Relaxed structures from a DFT study of the reaction O-H* + SiMe2(NMe2)2 → O-SiMe(NMe2)2* + CH4 (first ligand exchange) on α-cristobalite SiO2(101) with 4.9 single silanols per nm²

They can include metastable forms and reference structures, such as a clean host or a free molecule. Learned potentials proposed many of the starting structures, and made any amorphous part.

A slab (C6H34N2O64Si33), relaxed in r2SCAN+rVV10 with the first 40 atoms held:
139
Lattice="12.8567 0 0 -2.0524 12.6918 0 0 0 27.5" pbc="T T F"
H 7.08 2.814 6
H 3.353 5.987 6
H -0.375 9.16 6
H 8.755 12.333 6
H 1.73 0.184 6.474
H 10.859 3.357 6.474
H 7.132 6.53 6.474
H 3.405 9.703 6.474
O 5.86 1.102 7.332
O 2.133 4.275 7.332
O 11.262 7.448 7.332
O 7.535 10.621 7.332
Si 6.589 2.542 7.355
Si 2.862 5.715 7.355
Si -0.866 8.888 7.355
Si 8.264 12.061 7.355
Si 2.254 0.295 7.843
O 9.267 0.518 7.773
Si 11.383 3.467 7.843
O 5.539 3.691 7.773
Si 7.656 6.64 7.843
O 1.812 6.864 7.773
Si 3.929 9.813 7.843
O 10.941 10.037 7.773
O 0 2.816 7.898
O 9.129 5.989 7.898
O 5.402 9.162 7.898
O 1.675 12.335 7.898
Si 5.232 0.017 8.345
O 2.383 1.84 8.29
Si 1.505 3.19 8.345
O 11.512 5.013 8.29
Si 10.634 6.363 8.345
O 7.785 8.186 8.29
Si 6.907 9.536 8.345
O 4.058 11.358 8.29
O 7.806 2.577 8.414
O 4.078 5.75 8.414
O 0.351 8.923 8.414
O 9.481 12.096 8.414
Si 10.775 11.238 8.848
Si 9.106 1.72 8.852
O 10.408 2.676 8.863
Si 5.377 4.891 8.857
O 6.681 5.845 8.864
Si 1.65 8.069 8.859
O 2.957 9.017 8.863
O -0.775 12.188 8.866
O 5.28 0.625 9.835
O 1.532 3.821 9.829
O 10.662 6.999 9.825
O 6.928 10.171 9.825
O 10.522 10.664 10.335
O 8.926 1.154 10.354
O 5.178 4.329 10.361
O 1.451 7.549 10.379
O 0.08 2.133 11.229
O 9.19 5.325 11.217
O 5.477 8.49 11.231
O 1.748 11.645 11.234
Si 4.604 0.359 11.273
Si 0.866 3.55 11.268
Si 9.981 6.738 11.257
Si 6.252 9.915 11.262
O 3.587 1.584 11.562
O -0.154 4.754 11.61
O 8.961 7.94 11.596
O 5.232 11.117 11.6
Si 9.383 1.362 11.894
Si 5.633 4.519 11.905
Si 1.897 7.738 11.927
Si 11.029 10.844 11.858
O -0.363 10.202 12.014
O 7.116 3.935 12.148
O 10.855 0.757 12.155
O 3.376 7.143 12.163
O 9.494 2.928 12.282
O 5.721 6.081 12.311
O -1.693 12.402 12.266
O 5.744 0.371 12.419
Si 12.41 1.104 12.374
O 2.021 3.545 12.401
Si 8.664 4.307 12.371
O 11.136 6.739 12.391
Si 4.93 7.485 12.388
O 1.97 9.28 12.413
O 7.41 9.923 12.391
Si 1.14 10.678 12.395
Si 3.347 2.673 12.735
Si -0.397 5.88 12.749
Si 8.727 9.059 12.744
O 8.324 0.581 12.825
O 4.596 3.698 12.841
O 0.863 6.887 12.843
O 9.992 10.063 12.829
Si 5.038 12.229 12.772
O -0.193 1.793 13.834
O 8.896 5.026 13.822
O 5.158 8.206 13.836
O 1.233 11.527 13.755
H 3.233 0.914 14.072
H 0.726 1.767 14.137
O 3.035 1.866 14.118
H 9.799 4.97 14.164
O -0.74 5.151 14.167
H 8.683 7.404 14.249
H 6.071 8.225 14.155
O 8.403 8.324 14.162
H 4.796 10.538 14.191
O 4.914 11.495 14.211
H -0.411 4.252 14.286
H -0.091 8.669 14.549
H 1.178 11.203 14.742
H 2.33 8.68 14.878
H 11.224 9.425 14.986
H 11.439 7.676 15.151
C -0.913 8.645 15.265
H 4.495 0.102 16.013
C 2.439 8.55 15.956
H 2.078 0.201 16.121
H 2.389 7.479 16.166
H 3.444 8.887 16.218
N 1.168 11.136 16.317
H 3.277 11.282 16.337
H -0.918 11.416 16.386
N -0.428 8.81 16.622
C 2.405 11.876 16.607
C -0.006 11.943 16.664
Si 1.128 9.455 16.912
H 10.598 9.517 17.426
H 10.856 7.772 17.545
C 11.362 8.744 17.597
H -0.047 12.177 17.737
H 2.473 12.154 17.666
H -1.109 8.866 18.608
C 1.482 9.438 18.743
H 2.516 9.742 18.923
H 1.359 8.436 19.159
H 0.838 10.117 19.306

A slab (C6H34N2O64Si33), relaxed in r2SCAN+rVV10 with the first 40 atoms held:
139
Lattice="12.8567 0 0 -2.0524 12.6918 0 0 0 27.5" pbc="T T F"
H 7.08 2.814 6
H 3.353 5.987 6
H -0.375 9.16 6
H 8.755 12.333 6
H 1.73 0.184 6.474
H 10.859 3.357 6.474
H 7.132 6.53 6.474
H 3.405 9.703 6.474
O 5.86 1.102 7.332
O 2.133 4.275 7.332
O 11.262 7.448 7.332
O 7.535 10.621 7.332
Si 6.589 2.542 7.355
Si 2.862 5.715 7.355
Si -0.866 8.888 7.355
Si 8.264 12.061 7.355
Si 2.254 0.295 7.843
O 9.267 0.518 7.773
Si 11.383 3.467 7.843
O 5.539 3.691 7.773
Si 7.656 6.64 7.843
O 1.812 6.864 7.773
Si 3.929 9.813 7.843
O 10.941 10.037 7.773
O 0 2.816 7.898
O 9.129 5.989 7.898
O 5.402 9.162 7.898
O 1.675 12.335 7.898
Si 5.232 0.017 8.345
O 2.383 1.84 8.29
Si 1.505 3.19 8.345
O 11.512 5.013 8.29
Si 10.634 6.363 8.345
O 7.785 8.186 8.29
Si 6.907 9.536 8.345
O 4.058 11.358 8.29
O 7.806 2.577 8.414
O 4.078 5.75 8.414
O 0.351 8.923 8.414
O 9.481 12.096 8.414
Si 10.773 11.237 8.846
Si 9.107 1.72 8.853
O 10.408 2.677 8.862
Si 5.377 4.891 8.857
O 6.681 5.845 8.864
Si 1.65 8.068 8.858
O 2.956 9.017 8.863
O -0.775 12.186 8.867
O 5.289 0.641 9.828
O 1.529 3.819 9.831
O 10.67 7 9.825
O 6.924 10.169 9.828
O 10.502 10.659 10.327
O 8.935 1.154 10.356
O 5.178 4.326 10.359
O 1.453 7.535 10.374
O 0.095 2.126 11.24
O 9.204 5.319 11.211
O 1.78 11.64 11.201
Si 4.619 0.362 11.266
Si 0.876 3.546 11.275
Si 9.992 6.733 11.256
O 5.5 8.483 11.251
Si 6.27 9.911 11.276
O 3.591 1.572 11.573
O -0.143 4.749 11.629
O 8.968 7.932 11.595
O 5.248 11.106 11.632
Si 11.04 10.829 11.84
Si 9.399 1.361 11.895
Si 5.642 4.508 11.902
Si 1.91 7.731 11.918
O -0.347 10.185 11.946
O 7.129 3.923 12.129
O 3.386 7.128 12.149
O 10.87 0.752 12.158
O 9.512 2.927 12.282
O 5.732 6.068 12.313
Si 1.151 10.669 12.343
O -1.682 12.383 12.257
O 5.757 0.369 12.414
Si 12.427 1.089 12.379
O 2.037 3.545 12.402
Si 8.674 4.301 12.363
O 11.145 6.738 12.393
Si 4.938 7.47 12.393
O 1.993 9.278 12.38
O 7.442 9.924 12.392
Si 3.357 2.665 12.744
Si 8.75 9.049 12.748
O 8.338 0.587 12.828
O 4.613 3.682 12.842
Si -0.385 5.886 12.755
O 0.874 6.896 12.846
O 10.03 10.039 12.835
Si 5.051 12.236 12.786
O 1.206 11.491 13.723
O -0.167 1.756 13.845
O 8.892 5.026 13.813
O 5.142 8.176 13.85
H 3.268 0.937 14.138
H 0.757 1.742 14.136
O 3.028 1.878 14.133
H 9.79 4.967 14.167
O -0.725 5.183 14.188
H 8.682 7.381 14.234
H 6.049 8.214 14.18
O 8.438 8.312 14.167
O 4.926 11.544 14.244
H -0.368 4.301 14.337
H 4.734 10.601 14.265
H -1.104 9.263 14.586
H 0.795 11.038 14.575
H 0.39 8.441 15.053
H 2.801 9.22 15.109
C -0.398 9.106 15.406
H -1.589 11.467 15.377
N 0.167 10.394 15.831
H 2.782 12.182 15.91
H -0.94 8.608 16.22
C 2.709 9.059 16.186
C -0.908 11.312 16.22
H 2.398 8.024 16.331
H -0.496 12.281 16.505
H 3.706 9.162 16.621
Si 1.569 10.326 16.933
C 2.352 12.011 16.9
H 3.723 0.144 17.115
H -1.494 10.921 17.061
H 3.171 12.062 17.621
H 0.936 7.862 18.118
N 1.142 9.911 18.544
C 0.713 8.576 18.911
H -0.367 8.531 19.11
H 1.205 11.873 19.288
C 0.862 10.882 19.581
H 1.228 8.237 19.82
H -0.213 10.946 19.806
H 1.375 10.611 20.513

A slab (C6H34N2O64Si33), relaxed in r2SCAN+rVV10 with the first 40 atoms held:
139
Lattice="12.8567 0 0 -2.0524 12.6918 0 0 0 27.5" pbc="T T F"
H 7.08 2.814 6
H 3.353 5.987 6
H -0.375 9.16 6
H 8.755 12.333 6
H 1.73 0.184 6.474
H 10.859 3.357 6.474
H 7.132 6.53 6.474
H 3.405 9.703 6.474
O 5.86 1.102 7.332
O 2.133 4.275 7.332
O 11.262 7.448 7.332
O 7.535 10.621 7.332
Si 6.589 2.542 7.355
Si 2.862 5.715 7.355
Si -0.866 8.888 7.355
Si 8.264 12.061 7.355
Si 2.254 0.295 7.843
O 9.267 0.518 7.773
Si 11.383 3.467 7.843
O 5.539 3.691 7.773
Si 7.656 6.64 7.843
O 1.812 6.864 7.773
Si 3.929 9.813 7.843
O 10.941 10.037 7.773
O 0 2.816 7.898
O 9.129 5.989 7.898
O 5.402 9.162 7.898
O 1.675 12.335 7.898
Si 5.232 0.017 8.345
O 2.383 1.84 8.29
Si 1.505 3.19 8.345
O 11.512 5.013 8.29
Si 10.634 6.363 8.345
O 7.785 8.186 8.29
Si 6.907 9.536 8.345
O 4.058 11.358 8.29
O 7.806 2.577 8.414
O 4.078 5.75 8.414
O 0.351 8.923 8.414
O 9.481 12.096 8.414
Si 10.775 11.238 8.848
Si 9.106 1.72 8.853
O 10.407 2.677 8.863
Si 5.377 4.891 8.857
O 6.681 5.846 8.864
Si 1.65 8.069 8.859
O 2.957 9.017 8.863
O -0.775 12.188 8.866
O 5.28 0.627 9.834
O 1.532 3.821 9.829
O 10.662 7 9.825
O 6.927 10.172 9.825
O 10.52 10.665 10.335
O 8.925 1.154 10.354
O 5.18 4.329 10.361
O 1.453 7.55 10.38
O 0.078 2.134 11.228
O 9.188 5.327 11.217
O 5.477 8.491 11.232
O 1.748 11.646 11.23
Si 4.604 0.361 11.271
Si 0.865 3.55 11.267
Si 9.981 6.74 11.257
Si 6.252 9.917 11.262
O 3.587 1.586 11.56
O -0.154 4.756 11.608
O 8.962 7.943 11.595
O 5.232 11.119 11.601
Si 9.382 1.362 11.894
Si 5.633 4.52 11.906
Si 1.897 7.74 11.929
Si 11.028 10.845 11.858
O -0.363 10.204 12.012
O 10.854 0.757 12.154
O 7.116 3.936 12.151
O 3.377 7.147 12.167
O 9.494 2.929 12.28
O 5.72 6.082 12.311
O -1.694 12.403 12.266
O 5.743 0.372 12.419
Si 12.409 1.105 12.373
O 2.02 3.546 12.401
Si 8.665 4.307 12.372
O 11.136 6.741 12.391
Si 4.931 7.487 12.389
O 1.969 9.283 12.413
O 7.411 9.926 12.391
Si 1.139 10.681 12.392
Si 3.347 2.673 12.734
Si -0.397 5.881 12.747
Si 8.727 9.062 12.744
O 8.323 0.583 12.826
O 4.595 3.699 12.841
O 0.864 6.887 12.843
O 9.993 10.065 12.832
Si 5.036 12.23 12.773
O -0.194 1.794 13.833
O 8.9 5.025 13.822
O 5.163 8.208 13.836
O 1.231 11.533 13.751
H 3.231 0.912 14.067
H 0.724 1.764 14.139
O 3.034 1.864 14.116
H 9.805 4.969 14.161
O -0.742 5.152 14.166
H 8.684 7.407 14.25
H 6.077 8.225 14.154
O 8.401 8.325 14.161
H 4.804 10.539 14.196
O 4.909 11.498 14.212
H -0.407 4.257 14.289
H -0.059 8.653 14.543
H 1.161 11.213 14.736
H 2.413 8.816 14.88
H 11.259 9.434 14.957
H 11.448 7.683 15.13
C -0.893 8.644 15.248
C 2.453 8.59 15.948
H 4.441 0.141 16.022
H 2.029 0.202 16.116
H 2.351 7.509 16.061
H 3.452 8.862 16.295
N 1.143 11.153 16.315
H 3.248 11.33 16.324
H -0.947 11.402 16.366
N -0.42 8.803 16.61
C 2.369 11.909 16.606
C -0.046 11.942 16.655
Si 1.126 9.471 16.907
H 10.605 9.519 17.41
H 10.846 7.77 17.506
C 11.361 8.736 17.576
H -0.101 12.17 17.728
H 2.44 12.178 17.668
H -1.115 8.84 18.591
C 1.474 9.452 18.739
H 2.497 9.784 18.927
H 1.378 8.444 19.148
H 0.808 10.107 19.305

A slab (C6H34N2O64Si33), relaxed in r2SCAN+rVV10 with the first 40 atoms held:
139
Lattice="12.8567 0 0 -2.0524 12.6918 0 0 0 27.5" pbc="T T F"
H 7.08 2.814 6
H 3.353 5.987 6
H -0.375 9.16 6
H 8.755 12.333 6
H 1.73 0.184 6.474
H 10.859 3.357 6.474
H 7.132 6.53 6.474
H 3.405 9.703 6.474
O 5.86 1.102 7.332
O 2.133 4.275 7.332
O 11.262 7.448 7.332
O 7.535 10.621 7.332
Si 6.589 2.542 7.355
Si 2.862 5.715 7.355
Si -0.866 8.888 7.355
Si 8.264 12.061 7.355
Si 2.254 0.294 7.843
O 9.266 0.518 7.774
Si 11.383 3.467 7.843
O 5.539 3.691 7.774
Si 7.656 6.64 7.843
O 1.812 6.864 7.774
Si 3.929 9.813 7.843
O 10.942 10.037 7.774
O 0 2.816 7.898
O 9.129 5.989 7.898
O 5.402 9.162 7.898
O 1.675 12.335 7.898
Si 5.232 0.017 8.345
O 2.383 1.84 8.29
Si 1.505 3.19 8.345
O 11.512 5.013 8.29
Si 10.634 6.363 8.345
O 7.785 8.186 8.29
Si 6.907 9.536 8.345
O 4.058 11.358 8.29
O 7.806 2.577 8.414
O 4.078 5.75 8.414
O 0.351 8.923 8.414
O 9.48 12.096 8.414
Si 10.774 11.238 8.844
Si 9.107 1.72 8.853
O 10.408 2.677 8.863
Si 5.377 4.891 8.857
O 6.68 5.846 8.864
Si 1.65 8.067 8.859
O 2.955 9.018 8.863
O -0.775 12.188 8.867
O 5.278 0.633 9.834
O 1.528 3.823 9.83
O 10.667 7.003 9.824
O 6.927 10.174 9.825
O 10.511 10.653 10.324
O 8.934 1.154 10.355
O 5.181 4.326 10.359
O 1.457 7.529 10.373
O 0.085 2.143 11.243
O 9.198 5.328 11.214
O 5.476 8.498 11.23
O 1.755 11.662 11.242
Si 4.61 0.374 11.277
Si 0.87 3.561 11.275
Si 9.985 6.743 11.255
Si 6.256 9.921 11.265
O 3.596 1.597 11.579
O -0.146 4.767 11.626
O 8.961 7.943 11.588
O 5.242 11.125 11.614
Si 11.034 10.835 11.839
Si 9.395 1.366 11.895
Si 5.644 4.521 11.901
Si 1.909 7.736 11.918
O -0.358 10.186 11.983
O 7.126 3.932 12.14
O 10.866 0.757 12.16
O 3.384 7.131 12.163
O -1.684 12.394 12.24
O 9.509 2.933 12.277
O 5.739 6.085 12.295
O 5.752 0.382 12.422
Si 12.423 1.097 12.376
O 2.029 3.56 12.405
Si 8.673 4.308 12.367
O 11.137 6.753 12.392
Si 4.938 7.483 12.381
O 1.997 9.284 12.362
O 7.418 9.925 12.392
Si 1.144 10.666 12.373
Si 3.354 2.69 12.747
Si 8.734 9.059 12.741
O 8.333 0.593 12.827
O 4.607 3.711 12.846
Si -0.392 5.902 12.755
O 0.867 6.911 12.849
O 10.005 10.059 12.826
Si 5.045 12.242 12.781
O -0.167 1.753 13.847
O 8.899 5.028 13.817
O 5.173 8.194 13.832
O 1.21 11.455 13.773
H 0.76 1.746 14.13
O 3.022 1.91 14.14
H 3.308 0.983 14.18
H 9.8 4.973 14.165
O -0.739 5.199 14.185
H 8.691 7.396 14.237
H 6.085 8.203 14.153
O 8.421 8.32 14.159
H 4.863 10.567 14.236
O 4.909 11.529 14.227
H -0.356 4.331 14.354
H -1.203 9.287 14.557
H 0.734 11.041 14.598
H -1.64 11.648 14.928
H 2.51 8.174 15.223
H 3.017 9.862 15.35
H 0.116 8.483 15.424
C -0.675 9.229 15.512
N -0.098 10.537 15.846
C 2.907 8.934 15.913
C -1.142 11.567 15.898
H 2.697 12.048 16.082
H -0.702 12.539 16.132
H 3.902 8.599 16.224
H -1.395 8.889 16.268
H 10.949 11.342 16.651
H 3.527 0.285 16.948
C 2.09 12.075 16.99
N 2.039 9.129 17.06
H 1.312 7.138 17.165
Si 1.071 10.533 17.191
C 1.806 7.9 17.788
H 2.769 12.183 17.838
H 2.757 7.473 18.131
H 1.184 8.076 18.664
C 0.149 10.523 18.813
H -0.596 9.728 18.87
H -0.376 11.471 18.946
H 0.831 10.408 19.658

A slab (C5H30N2O64Si33), relaxed in r2SCAN+rVV10 with the first 40 atoms held:
134
Lattice="12.8567 0 0 -2.0524 12.6918 0 0 0 27.5" pbc="T T F"
H 7.08 2.814 6
H 3.353 5.987 6
H -0.375 9.16 6
H 8.755 12.333 6
H 1.73 0.184 6.474
H 10.859 3.357 6.474
H 7.132 6.53 6.474
H 3.405 9.703 6.474
O 5.86 1.102 7.332
O 2.133 4.275 7.332
O 11.262 7.448 7.332
O 7.535 10.621 7.332
Si 6.589 2.542 7.355
Si 2.862 5.715 7.355
Si -0.866 8.888 7.355
Si 8.264 12.061 7.355
Si 2.254 0.295 7.843
O 9.267 0.518 7.773
Si 11.383 3.467 7.843
O 5.539 3.691 7.773
Si 7.656 6.64 7.843
O 1.812 6.864 7.773
Si 3.929 9.813 7.843
O 10.941 10.037 7.773
O 0 2.816 7.898
O 9.129 5.989 7.898
O 5.402 9.162 7.898
O 1.675 12.335 7.898
Si 5.232 0.017 8.345
O 2.383 1.84 8.29
Si 1.505 3.19 8.345
O 11.512 5.013 8.29
Si 10.634 6.363 8.345
O 7.785 8.186 8.29
Si 6.907 9.536 8.345
O 4.058 11.358 8.29
O 7.806 2.577 8.414
O 4.078 5.75 8.414
O 0.351 8.923 8.414
O 9.481 12.096 8.414
Si 10.777 11.238 8.848
Si 9.11 1.721 8.852
O 10.408 2.68 8.862
Si 5.376 4.891 8.859
O 6.68 5.846 8.863
Si 1.65 8.065 8.853
O 2.953 9.02 8.864
O -0.774 12.189 8.866
O 5.23 0.628 9.846
O 1.518 3.864 9.802
O 10.668 7.009 9.821
O 6.941 10.17 9.824
O 10.541 10.663 10.338
O 8.955 1.155 10.357
O 5.184 4.327 10.364
O 1.456 7.493 10.353
O 0.14 2.155 11.233
Si 0.875 3.601 11.249
O 9.191 5.347 11.214
O 5.463 8.511 11.229
Si 4.602 0.403 11.32
Si 9.985 6.758 11.253
Si 6.259 9.924 11.258
O 1.733 11.693 11.314
O -0.181 4.775 11.595
O 8.966 7.965 11.582
O 5.254 11.142 11.579
O 3.603 1.618 11.687
Si 9.427 1.382 11.892
Si 5.655 4.53 11.904
Si 1.917 7.694 11.892
Si 11.037 10.852 11.864
O 7.135 3.933 12.14
O 3.393 7.099 12.144
O -0.359 10.197 12.05
O 10.905 0.797 12.169
O 9.522 2.95 12.267
O 2.062 3.677 12.332
O 5.769 6.1 12.28
O 2.019 9.256 12.29
O -1.665 12.41 12.257
O 5.782 0.387 12.428
Si 12.466 1.131 12.381
Si 8.679 4.32 12.365
O 11.134 6.767 12.393
Si 4.94 7.48 12.372
O 7.409 9.929 12.395
Si 1.163 10.623 12.384
Si -0.403 5.898 12.741
Si 8.731 9.07 12.743
O 8.37 0.597 12.821
Si 3.328 2.773 12.799
O 0.868 6.895 12.833
O 9.994 10.078 12.833
Si 5.082 12.248 12.756
O 4.627 3.745 12.875
O -0.101 1.809 13.836
O 8.907 5.033 13.818
O 5.149 8.189 13.829
O 1.316 11.264 13.85
H 0.845 1.911 14.06
O 2.83 2.173 14.203
H 9.812 4.985 14.158
O -0.748 5.177 14.162
H 8.698 7.406 14.24
H 6.058 8.198 14.162
O 8.41 8.323 14.155
H 4.865 10.552 14.196
O 4.975 11.509 14.195
H -0.379 4.299 14.311
H 3.144 1.364 14.742
H 2.814 9.421 14.686
H -1.365 10.378 15.049
H -1.509 12.137 15.099
Si 0.832 11.374 15.408
H 3.343 12.581 15.393
C -1.009 11.279 15.555
C 2.699 9.297 15.76
N 3.391 0.287 15.931
H 2.502 8.235 15.952
H 5.116 1.485 16.109
C 4.836 0.428 16.156
H 3.656 9.549 16.241
N 1.618 10.122 16.258
H -1.34 11.215 16.593
H 1.561 0.889 16.793
C 2.63 0.958 16.988
H 2.9 2.017 17.012
H 5.131 0.038 17.138
C 1.406 9.982 17.684
H 1.15 8.948 17.946
H 2.837 0.536 17.98
H 0.586 10.619 18.023
H 2.302 10.258 18.259

A slab (C5H30N2O64Si33), relaxed in r2SCAN+rVV10 with the first 40 atoms held:
134
Lattice="12.8567 0 0 -2.0524 12.6918 0 0 0 27.5" pbc="T T F"
H 7.08 2.814 6
H 3.353 5.987 6
H -0.375 9.16 6
H 8.755 12.333 6
H 1.73 0.184 6.474
H 10.859 3.357 6.474
H 7.132 6.53 6.474
H 3.405 9.703 6.474
O 5.86 1.102 7.332
O 2.133 4.275 7.332
O 11.262 7.448 7.332
O 7.535 10.621 7.332
Si 6.589 2.542 7.355
Si 2.862 5.715 7.355
Si -0.866 8.888 7.355
Si 8.264 12.061 7.355
Si 2.254 0.295 7.843
O 9.267 0.518 7.773
Si 11.383 3.467 7.843
O 5.539 3.691 7.773
Si 7.656 6.64 7.843
O 1.812 6.864 7.773
Si 3.929 9.813 7.843
O 10.941 10.037 7.773
O 0 2.816 7.898
O 9.129 5.989 7.898
O 5.402 9.162 7.898
O 1.675 12.335 7.898
Si 5.232 0.017 8.345
O 2.383 1.84 8.29
Si 1.505 3.19 8.345
O 11.512 5.013 8.29
Si 10.634 6.363 8.345
O 7.785 8.186 8.29
Si 6.907 9.536 8.345
O 4.058 11.358 8.29
O 7.806 2.577 8.414
O 4.078 5.75 8.414
O 0.351 8.923 8.414
O 9.481 12.096 8.414
Si 10.776 11.238 8.848
Si 9.11 1.721 8.852
O 10.408 2.68 8.862
Si 5.376 4.891 8.859
O 6.68 5.845 8.864
Si 1.65 8.065 8.853
O 2.953 9.02 8.864
O -0.774 12.189 8.866
O 5.229 0.627 9.847
O 1.519 3.863 9.802
O 10.667 7.009 9.821
O 6.942 10.169 9.824
O 10.539 10.663 10.338
O 8.956 1.155 10.356
O 5.184 4.327 10.365
O 1.455 7.494 10.354
O 0.142 2.152 11.231
Si 0.876 3.599 11.248
O 9.191 5.346 11.214
O 5.464 8.509 11.228
Si 4.602 0.401 11.321
Si 9.984 6.757 11.253
Si 6.259 9.923 11.258
O 1.734 11.69 11.316
O -0.183 4.771 11.592
O 8.964 7.963 11.583
O 5.254 11.141 11.577
O 3.603 1.615 11.69
Si 9.427 1.381 11.891
Si 5.654 4.53 11.905
Si 1.916 7.692 11.894
Si 11.036 10.851 11.864
O -0.359 10.195 12.047
O 7.134 3.933 12.14
O 3.393 7.098 12.143
O 10.906 0.797 12.168
O 9.522 2.95 12.267
O 2.062 3.675 12.331
O 5.769 6.099 12.282
O 2.016 9.253 12.296
O -1.665 12.409 12.259
O 5.783 0.385 12.429
Si 12.468 1.13 12.38
Si 8.678 4.319 12.365
O 11.134 6.766 12.392
Si 4.939 7.479 12.372
O 7.409 9.928 12.395
Si 1.161 10.62 12.385
Si -0.404 5.894 12.74
Si 8.731 9.069 12.744
O 8.371 0.595 12.821
Si 3.327 2.771 12.8
O 0.868 6.889 12.832
O 9.994 10.076 12.833
Si 5.083 12.246 12.755
O 4.626 3.743 12.875
O -0.098 1.811 13.834
O 8.907 5.032 13.818
O 5.147 8.19 13.828
O 1.309 11.263 13.852
H 0.847 1.913 14.058
O 2.827 2.174 14.205
H 9.813 4.985 14.156
O -0.753 5.168 14.157
H 8.696 7.405 14.24
H 6.055 8.2 14.163
O 8.41 8.322 14.156
H 4.866 10.548 14.192
O 4.98 11.505 14.193
H -0.389 4.287 14.3
H 3.14 1.365 14.748
H 2.822 9.434 14.7
H -1.381 10.396 15.047
H -1.51 12.155 15.105
Si 0.824 11.376 15.409
H 3.335 12.578 15.361
C -1.017 11.291 15.557
C 2.717 9.331 15.778
N 3.392 0.288 15.926
H 2.564 8.267 15.996
C 4.84 0.419 16.136
H 5.126 1.475 16.097
H 3.665 9.634 16.247
N 1.6 10.118 16.26
H -1.349 11.227 16.595
H 1.575 0.89 16.816
C 2.647 0.95 17
H 2.924 2.008 17.034
H 5.144 0.017 17.111
C 1.387 9.98 17.687
H 2.863 0.514 17.984
H 1.18 8.936 17.954
H 0.532 10.577 18.013
H 2.263 10.303 18.267

A slab (C5H30N2O64Si33), relaxed in r2SCAN+rVV10 with the first 40 atoms held:
134
Lattice="12.8567 0 0 -2.0524 12.6918 0 0 0 27.5" pbc="T T F"
H 7.08 2.814 6
H 3.353 5.987 6
H -0.375 9.16 6
H 8.755 12.333 6
H 1.73 0.184 6.474
H 10.859 3.357 6.474
H 7.132 6.53 6.474
H 3.405 9.703 6.474
O 5.86 1.102 7.332
O 2.133 4.275 7.332
O 11.262 7.448 7.332
O 7.535 10.621 7.332
Si 6.589 2.542 7.355
Si 2.862 5.715 7.355
Si -0.866 8.888 7.355
Si 8.264 12.061 7.355
Si 2.254 0.295 7.843
O 9.267 0.518 7.773
Si 11.383 3.467 7.843
O 5.539 3.691 7.773
Si 7.656 6.64 7.843
O 1.812 6.864 7.773
Si 3.929 9.813 7.843
O 10.941 10.037 7.773
O 0 2.816 7.898
O 9.129 5.989 7.898
O 5.402 9.162 7.898
O 1.675 12.335 7.898
Si 5.232 0.017 8.345
O 2.383 1.84 8.29
Si 1.505 3.19 8.345
O 11.512 5.013 8.29
Si 10.634 6.363 8.345
O 7.785 8.186 8.29
Si 6.907 9.536 8.345
O 4.058 11.358 8.29
O 7.806 2.577 8.414
O 4.078 5.75 8.414
O 0.351 8.923 8.414
O 9.481 12.096 8.414
Si 10.777 11.238 8.85
Si 9.108 1.721 8.851
O 10.408 2.678 8.862
Si 5.378 4.891 8.85
O 6.679 5.847 8.864
Si 1.65 8.065 8.851
O 2.952 9.021 8.864
O -0.774 12.19 8.865
O 5.24 0.639 9.842
O 1.525 3.849 9.811
O 10.669 7.008 9.821
O 6.92 10.164 9.831
O 5.19 4.295 10.341
O 1.457 7.48 10.345
O 10.552 10.67 10.345
O 8.939 1.153 10.352
O 0.127 2.131 11.22
Si 0.86 3.574 11.245
O 9.2 5.342 11.211
Si 4.607 0.391 11.308
Si 9.99 6.755 11.256
O 5.462 8.537 11.287
Si 6.267 9.944 11.289
O 1.749 11.676 11.269
O -0.192 4.75 11.591
O 8.977 7.96 11.596
O 5.281 11.171 11.628
O 3.598 1.604 11.683
Si 9.422 1.37 11.883
Si 5.682 4.527 11.867
Si 1.935 7.672 11.88
Si 11.062 10.847 11.869
O -0.33 10.198 12.042
O 10.896 0.759 12.131
O 7.151 3.908 12.117
O 3.404 7.054 12.119
O 5.802 6.095 12.206
O 9.547 2.94 12.253
O 2.039 9.233 12.278
O -1.651 12.406 12.278
O 5.762 0.383 12.441
Si 12.447 1.108 12.368
O 2.033 3.636 12.352
Si 8.693 4.303 12.354
O 11.144 6.754 12.392
Si 4.946 7.455 12.382
O 7.443 9.937 12.4
Si 1.2 10.61 12.359
Si -0.396 5.88 12.734
O 8.369 0.613 12.834
Si 3.347 2.79 12.757
O 4.637 3.759 12.839
O 0.88 6.869 12.816
Si 8.758 9.071 12.757
O 10.029 10.072 12.844
Si 5.073 12.265 12.812
O -0.169 1.814 13.821
O 8.902 5.008 13.813
O 1.38 11.299 13.803
O 5.11 8.04 13.883
H 0.746 1.807 14.137
O 2.916 2.204 14.218
H 9.803 4.97 14.162
O -0.723 5.161 14.16
H 8.672 7.398 14.238
H 5.985 8.333 14.164
O 8.467 8.338 14.179
H -0.395 4.262 14.282
O 4.999 11.575 14.259
H 3.533 1.64 14.691
H 4.169 11.357 14.731
H 4.935 0.565 14.838
H 2.186 7.557 14.887
H 3.236 8.939 15.203
H -0.2 7.702 15.396
Si 1.258 10.901 15.4
H -1.156 11.448 15.466
C 2.379 8.382 15.58
N 1.21 9.236 15.71
H 1.879 0.137 15.914
C 5.005 0.302 15.897
C -0.269 11.746 16.031
C 0.019 8.508 16.106
H -0.849 9.165 16.149
N 2.744 11.556 16.054
H 6.016 0.572 16.21
H 4.302 0.903 16.497
H 2.655 7.939 16.546
H 0.148 8.048 17.095
H -0.455 11.541 17.087
C 3.143 11.128 17.394
H 2.956 10.064 17.521
H 4.212 11.311 17.536
H 2.601 11.669 18.182
